Relaxed structures: C2/c Bi2Ti4O11(100) on I-4 ZnAl2Se4(001)

2 cells of Bi2Ti4O11(100) on 4 of ZnAl2Se4(001), with [010] along [110]; the film is strained by +4.9% and +3.1% in the plane and −2.3% along its normal. The learned potential PET-MAD placed the film on the substrate, for up to three pairs of terminations. DFT then relaxed up to 6 Å on each side of the interface, with the rest of the substrate held and the rest of the film rigid, and the same atoms of each slab alone.

The interface (32 Al, 24 Bi, 132 O, 64 Se, 48 Ti and 16 Zn atoms), relaxed in r2SCAN+rVV10:
316
Lattice="5.5429 5.5429 0 -11.0858 11.0858 0 0 0 57.6" pbc="T T F"
Se -1.39 4.227 6.62
Se -4.158 6.855 6.619
Se -6.933 9.77 6.62
Se -9.701 12.398 6.619
Se 1.331 6.907 6.958
Se -1.336 9.724 6.959
Se -4.212 12.45 6.958
Se -6.879 15.267 6.959
Zn -2.77 3.084 8.112
Al -5.26 5.55 8.148
Al -0.287 5.534 8.149
Al 2.771 5.546 8.145
Zn -2.784 8.004 8.114
Zn -8.313 8.627 8.112
Al -10.802 11.092 8.148
Al -5.83 11.077 8.149
Al -2.772 11.089 8.145
Zn -8.327 13.547 8.114
Se -1.294 1.346 9.568
Se 1.293 4.197 9.565
Se -6.836 6.889 9.568
Se -4.25 9.74 9.565
Se -4.074 4.261 9.791
Se -1.47 6.825 9.788
Se -9.617 9.804 9.791
Se -7.013 12.368 9.788
Al -0.002 8.313 10.951
Al -5.545 13.856 10.951
Al -0.002 2.77 11.07
Al -5.545 8.313 11.07
Se -1.46 4.175 12.251
Se 4.083 4.175 12.251
Se -4.083 6.911 12.251
Se 1.46 6.911 12.251
Se -7.003 9.718 12.251
Se -1.46 9.718 12.251
Se -9.626 12.454 12.251
Se -4.083 12.454 12.251
Zn 0 0 13.686
Al -2.772 2.771 13.686
Al 2.772 2.771 13.686
Zn -5.543 5.543 13.686
Zn 0 5.543 13.686
Al -8.314 8.314 13.686
Al -2.772 8.314 13.686
Zn -5.543 11.086 13.686
Se -1.368 1.46 15.12
Se 1.368 4.083 15.12
Se -6.911 7.002 15.12
Se -1.368 7.002 15.12
Se -4.175 9.626 15.12
Se 1.368 9.626 15.12
Se -6.911 12.545 15.12
Se -4.175 15.169 15.12
Al -2.772 5.543 16.399
Al 2.772 5.543 16.399
Al -8.314 11.086 16.399
Al -2.772 11.086 16.399
Se 1.312 1.403 17.677
Se -1.312 4.14 17.677
Se -4.231 6.946 17.677
Se 1.312 6.946 17.677
Se -6.855 9.682 17.677
Se -1.312 9.682 17.677
Se -4.231 12.489 17.677
Se -6.855 15.225 17.677
Al 0 0 19.111
Zn -2.772 2.771 19.111
Zn 2.772 2.771 19.111
Al -5.543 5.543 19.111
Al 0 5.543 19.111
Zn -8.314 8.314 19.111
Zn -2.772 8.314 19.111
Al -5.543 11.086 19.111
Se -4.14 4.231 20.546
Se 1.403 4.231 20.546
Se -1.403 6.855 20.546
Se 4.14 6.855 20.546
Se -9.682 9.774 20.546
Se -4.14 9.774 20.546
Se -6.946 12.398 20.546
Se -1.403 12.398 20.546
Al 0.068 8.234 21.831
Al -5.549 8.328 21.826
Al -0.004 2.772 21.868
Al -5.595 13.929 21.853
Se -4.104 6.815 23.016
Se -1.488 9.588 23.044
Se -6.966 9.829 23.042
Se -1.547 4.121 23.135
Se -9.619 12.486 23.147
Se -4.005 12.59 23.062
Se 4.074 4.22 23.171
Se 1.357 6.787 23.204
Zn -0.095 11.047 24.418
Zn -5.562 11.289 24.404
Al -2.735 8.108 24.472
Al -8.342 8.534 24.531
Zn -0.14 0.237 24.643
Al 2.817 8.115 24.601
Al 2.685 2.882 24.654
Zn 0.048 5.171 24.681
Se -3.795 9.927 25.601
Se -6.773 7.205 25.806
Se 1.034 9.357 25.874
Se -9.729 9.807 25.992
Se -6.773 12.657 25.974
Se 1.463 4.089 26.209
Se -1.685 6.715 26.162
Se 4.037 6.982 26.176
Al -3.492 5.493 27.066
Al -8.079 11.085 27.162
Bi -5.016 8.879 27.89
O -7.119 9.752 27.867
Bi -2.2 10.935 27.9
O -4.356 11.011 28.232
O -4.359 5.779 28.52
O -2.549 8.812 28.603
O -8.556 11.852 28.676
O -5.263 14.234 29.054
O -2.719 12.591 29.641
Bi -7.855 9.339 29.861
Bi -4.854 12.287 29.889
O -5.764 9.236 29.988
O -0.979 10.306 30.246
Ti -4.736 5.78 30.342
Ti -2.169 8.624 30.349
O -10.674 11.432 30.316
Ti -8.931 12.61 30.267
O -7.867 14.25 30.276
Ti -6.105 15.284 30.289
O -3.677 7.405 30.541
O 0.858 2.737 31.111
O 3.594 5.543 31.133
O -3.338 9.858 31.221
O -3.791 4.652 31.317
O -0.974 7.522 31.295
O -5.973 6.93 31.374
O -7.907 11.558 31.381
Ti -0.673 1.442 31.548
Ti 2.123 4.287 31.556
Ti -4.828 8.572 31.626
Ti -1.962 11.382 31.586
O -5.273 14.426 31.623
O -1.867 2.79 32.212
O 0.889 5.546 32.188
O -3.369 12.498 32.266
O -6.236 9.585 32.443
Ti -0.367 6.796 32.823
Ti -3.09 3.966 32.912
O -0.015 0.854 33.071
O 2.794 3.652 33.063
O -1.43 10.588 33.085
Ti -7.254 10.954 33.086
O -1.945 5.605 33.247
O -4.137 7.916 33.171
Ti -4.475 13.724 33.154
O 0.861 8.382 33.282
O -8.861 9.757 33.359
O -6.074 12.498 33.366
O -4.33 5.217 34.137
O -1.518 7.963 34.128
O -8.477 12.158 34.183
Ti -3.05 6.848 34.321
Ti -0.279 9.619 34.321
Ti -10.103 10.896 34.319
Ti -7.331 13.667 34.319
O -5.687 14.907 34.262
Bi -0.101 3.15 34.798
Bi 2.671 5.922 34.798
Bi -6.357 7.982 34.807
Bi -3.586 10.754 34.807
O -2.284 3.151 34.877
O 0.487 5.922 34.877
O -6.362 10.168 34.886
O -3.591 12.939 34.886
O -0.036 1.09 35.586
O 2.736 3.861 35.586
O -4.293 7.91 35.585
O -1.521 10.682 35.585
O -2.446 6.269 36.098
O 0.326 9.04 36.098
O -9.477 10.33 36.096
O -6.705 13.102 36.096
O -0.377 4.007 36.784
O 2.394 6.779 36.784
O -7.211 8.265 36.792
O -4.44 11.036 36.792
Bi -3.149 3.428 36.861
Bi -0.377 6.199 36.861
Bi -6.627 11.038 36.876
Bi -3.855 13.81 36.876
Ti -3.685 7.337 37.361
Ti -0.913 10.108 37.361
Ti -10.49 11.604 37.36
Ti -7.719 14.375 37.36
O 1.703 2.035 37.468
O 4.475 4.806 37.468
O -5.244 6.184 37.472
O -2.473 8.956 37.472
O -0.692 1.666 38.313
O 2.08 4.438 38.313
O -4.869 8.581 38.319
O -2.098 11.353 38.319
Ti 0.51 3.243 38.628
Ti 3.282 6.014 38.628
O -2.639 6.366 38.613
Ti -6.412 7.401 38.633
O 0.132 9.137 38.613
Ti -3.641 10.172 38.633
O -9.575 10.507 38.619
O -6.804 13.279 38.619
O -0.661 4.56 39.39
O 2.111 7.331 39.39
O -7.771 8.53 39.397
O -5 11.301 39.397
O 1.156 2.586 40.183
O 3.928 5.358 40.183
Ti -1.999 5.686 40.166
O -5.783 6.724 40.188
Ti 0.772 8.457 40.166
O -3.011 9.496 40.188
Ti -8.918 9.849 40.171
Ti -6.146 12.621 40.171
O -3.555 4.508 40.478
O -0.783 7.28 40.478
O -7.729 11.428 40.484
O -4.957 14.199 40.484
O -3.179 6.905 41.333
O -0.407 9.676 41.333
O -10.123 11.06 41.334
O -7.351 13.832 41.334
Ti -4.728 5.754 41.441
Ti -1.957 8.525 41.441
Ti -9.009 12.573 41.44
Ti -6.238 15.345 41.44
Bi -1.778 2.057 41.919
Bi 0.993 4.828 41.919
Bi -5.264 9.66 41.928
Bi -2.492 12.432 41.928
O -1.191 4.829 41.998
O 1.581 7.6 41.998
O -8.04 9.074 42.007
O -5.269 11.845 42.007
O 1.058 2.767 42.706
O 3.829 5.539 42.706
O -5.971 6.817 42.706
O -3.199 9.588 42.706
O -4.123 5.175 43.218
O -1.352 7.946 43.218
O -8.383 12.008 43.216
O -5.612 14.78 43.216
O -2.055 2.913 43.905
O 0.717 5.685 43.905
O -6.118 9.943 43.912
O -3.346 12.714 43.912
Bi -2.055 5.106 43.981
Bi 0.716 7.877 43.981
Bi -8.305 9.945 43.996
Bi -5.533 12.716 43.996
Ti 1.689 2.196 44.48
Ti 4.461 4.967 44.48
Ti -5.362 6.243 44.482
Ti -2.591 9.015 44.482
O 0.025 0.941 44.588
O 2.797 3.712 44.588
O -4.15 7.862 44.593
O -1.379 10.633 44.593
O 0.408 3.337 45.4
O 3.18 6.109 45.4
O -6.469 7.422 45.595
O -3.697 10.193 45.595
Ti -1.184 2.13 45.671
Ti 1.587 4.902 45.671
O -4.245 5.188 45.661
O -1.474 7.96 45.661
O -8.469 12.195 45.755
O -5.697 14.967 45.755
Ti -5.292 9.032 46.017
Ti -2.521 11.803 46.017
O -2.242 3.403 46.443
O 0.53 6.174 46.443
O -6.584 10.27 46.636
O -3.812 13.042 46.636
O -0.444 1.405 47.208
O 2.328 4.176 47.208
Ti -3.598 4.491 47.175
Ti -0.827 7.262 47.175
Ti -7.801 11.562 47.262
Ti -5.029 14.334 47.262
O -2.339 6.038 47.456
O -4.637 8.363 47.545
O 0.433 8.809 47.456
O -1.866 11.134 47.545
O -9.317 10.298 47.724
O -6.545 13.07 47.724
O -4.697 5.634 48.334
O -1.926 8.406 48.334
Ti 0.372 0.528 48.522
Ti 3.143 3.3 48.522
Ti -3.505 7.162 48.45
Ti -0.733 9.934 48.45
O -8.933 12.696 48.563
O -6.162 15.467 48.563
O -2.816 3.594 49.012
O -0.044 6.366 49.012
Bi -0.61 3.634 49.177
Bi 2.162 6.405 49.177
O -0.427 1.546 49.825
O 2.344 4.318 49.825
O -3.075 6.833 50.184
O -0.304 9.605 50.184
Bi -3.783 3.979 50.865
Bi -1.011 6.75 50.865
O -1.141 4.627 50.973
O 1.631 7.399 50.973

The strained slab of C2/c Bi2Ti4O11(100) alone (24 Bi, 132 O and 48 Ti atoms), relaxed in r2SCAN+rVV10:
204
Lattice="5.5429 5.5429 0 -11.0858 11.0858 0 0 0 38.4" pbc="T T F"
O -7.301 8.454 7.649
O -4.53 11.226 7.649
Bi -4.666 9.105 7.72
Bi -1.895 11.877 7.72
O -5.383 6.246 8.411
O -2.611 9.018 8.411
O -7.98 11.498 8.804
O -5.208 14.27 8.804
Bi -7.82 9.426 9.457
Bi -5.048 12.198 9.457
O -5.614 9.462 9.58
O -2.842 12.233 9.58
O -10.587 11.463 10.029
O -7.816 14.235 10.029
Ti -4.943 5.916 10.143
Ti -2.172 8.687 10.143
Ti -8.8 12.546 10.081
Ti -6.028 15.318 10.081
O -3.75 7.437 10.266
O -0.978 10.209 10.266
O 0.897 2.763 10.871
O 3.669 5.534 10.871
O -3.804 4.697 11.032
O -1.033 7.469 11.032
O -6.106 7.034 11.142
O -3.334 9.805 11.142
Ti -0.616 1.508 11.325
Ti 2.155 4.28 11.325
Ti -4.842 8.584 11.423
Ti -2.07 11.355 11.423
O -8.005 11.696 11.424
O -5.233 14.468 11.424
O -1.854 2.791 11.942
O 0.917 5.562 11.942
O -6.207 9.691 12.131
O -3.435 12.463 12.131
Ti -3.146 4.028 12.559
Ti -0.375 6.799 12.559
O 0.044 0.883 12.839
O 2.815 3.655 12.839
O -4.217 7.89 12.95
O -1.445 10.662 12.95
Ti -7.246 10.95 12.947
Ti -4.475 13.722 12.947
O -1.965 5.626 13.012
O 0.807 8.397 13.012
O -8.832 9.748 13.206
O -6.061 12.519 13.206
O -4.332 5.205 13.898
O -1.56 7.976 13.898
Ti -3.05 6.848 14.12
Ti -0.279 9.619 14.12
Ti -10.102 10.896 14.118
O -8.465 12.171 14.061
Ti -7.331 13.667 14.118
O -5.693 14.943 14.061
Bi -0.1 3.15 14.597
Bi 2.671 5.922 14.597
Bi -6.357 7.982 14.606
Bi -3.586 10.754 14.606
O -2.284 3.151 14.676
O 0.487 5.922 14.676
O -6.362 10.168 14.685
O -3.591 12.939 14.685
O -0.035 1.09 15.385
O 2.736 3.861 15.385
O -4.293 7.911 15.384
O -1.521 10.682 15.384
O -2.445 6.269 15.896
O 0.326 9.04 15.896
O -9.476 10.33 15.895
O -6.705 13.102 15.895
O -0.377 4.007 16.583
O 2.395 6.779 16.583
O -7.211 8.265 16.59
O -4.44 11.037 16.59
Bi -3.148 3.428 16.66
Bi -0.377 6.199 16.66
Bi -6.627 11.038 16.675
Bi -3.855 13.81 16.675
Ti -3.684 7.337 17.16
Ti -0.913 10.108 17.16
Ti -10.49 11.604 17.158
Ti -7.718 14.375 17.158
O 1.703 2.035 17.267
O 4.475 4.806 17.267
O -5.244 6.184 17.271
O -2.472 8.956 17.271
O -0.692 1.666 18.112
O 2.08 4.438 18.112
O -4.869 8.582 18.117
O -2.098 11.353 18.117
Ti 0.511 3.243 18.427
Ti 3.282 6.014 18.427
O -2.639 6.366 18.412
Ti -6.412 7.401 18.432
O 0.132 9.137 18.412
Ti -3.641 10.172 18.432
O -9.575 10.507 18.417
O -6.804 13.279 18.417
O -0.66 4.56 19.189
O 2.111 7.331 19.189
O -7.771 8.53 19.196
O -5 11.301 19.196
O 1.156 2.586 19.982
O 3.928 5.358 19.982
Ti -1.999 5.686 19.965
O -5.783 6.724 19.987
Ti 0.773 8.458 19.965
O -3.011 9.496 19.987
Ti -8.918 9.849 19.97
Ti -6.146 12.621 19.97
O -3.554 4.508 20.276
O -0.783 7.28 20.276
O -7.728 11.428 20.282
O -4.957 14.199 20.282
O -3.179 6.905 21.132
O -0.407 9.676 21.132
O -10.123 11.06 21.132
O -7.351 13.832 21.132
Ti -4.728 5.754 21.24
Ti -1.957 8.526 21.24
Ti -9.009 12.574 21.238
Ti -6.237 15.345 21.238
Bi -1.778 2.057 21.718
Bi 0.993 4.828 21.718
Bi -5.263 9.66 21.727
Bi -2.492 12.432 21.727
O -1.191 4.829 21.796
O 1.581 7.6 21.796
O -8.04 9.074 21.806
O -5.268 11.845 21.806
O 1.058 2.768 22.505
O 3.83 5.539 22.505
O -5.97 6.817 22.505
O -3.199 9.588 22.505
O -4.123 5.175 23.017
O -1.352 7.947 23.017
O -8.383 12.008 23.015
O -5.611 14.78 23.015
O -2.055 2.914 23.704
O 0.717 5.685 23.704
O -6.117 9.943 23.711
O -3.346 12.714 23.711
Bi -2.055 5.106 23.78
Bi 0.717 7.877 23.78
Bi -8.304 9.945 23.795
Bi -5.533 12.716 23.795
Ti 1.69 2.196 24.279
Ti 4.461 4.967 24.279
Ti -5.362 6.243 24.28
Ti -2.591 9.015 24.28
O 0.025 0.941 24.387
O 2.797 3.713 24.387
O -4.15 7.862 24.392
O -1.379 10.634 24.392
O 0.408 3.337 25.199
O 3.18 6.109 25.199
O -6.468 7.422 25.394
O -3.697 10.193 25.394
Ti -1.184 2.13 25.47
Ti 1.587 4.902 25.47
O -4.245 5.188 25.46
O -1.474 7.96 25.46
O -8.469 12.195 25.553
O -5.697 14.967 25.553
Ti -5.292 9.032 25.816
Ti -2.521 11.803 25.816
O -2.241 3.403 26.242
O 0.53 6.174 26.242
O -6.584 10.271 26.435
O -3.812 13.042 26.435
O -0.444 1.405 27.006
O 2.328 4.176 27.006
Ti -3.598 4.491 26.973
Ti -0.826 7.262 26.973
Ti -7.801 11.562 27.061
Ti -5.029 14.334 27.061
O -2.339 6.038 27.254
O -4.637 8.363 27.344
O 0.433 8.809 27.254
O -1.866 11.134 27.344
O -9.316 10.298 27.523
O -6.545 13.07 27.523
O -4.697 5.635 28.132
O -1.926 8.406 28.132
Ti -3.505 7.162 28.249
Ti -0.733 9.934 28.249
Ti 0.372 0.528 28.321
Ti 3.144 3.3 28.321
O -8.933 12.696 28.361
O -6.162 15.468 28.361
O -2.816 3.594 28.811
O -0.044 6.366 28.811
Bi -0.61 3.634 28.975
Bi 2.162 6.405 28.975
O -0.427 1.546 29.624
O 2.344 4.318 29.624
O -3.075 6.834 29.983
O -0.303 9.605 29.983
Bi -3.783 3.979 30.663
Bi -1.011 6.751 30.663
O -1.14 4.627 30.772
O 1.631 7.399 30.772
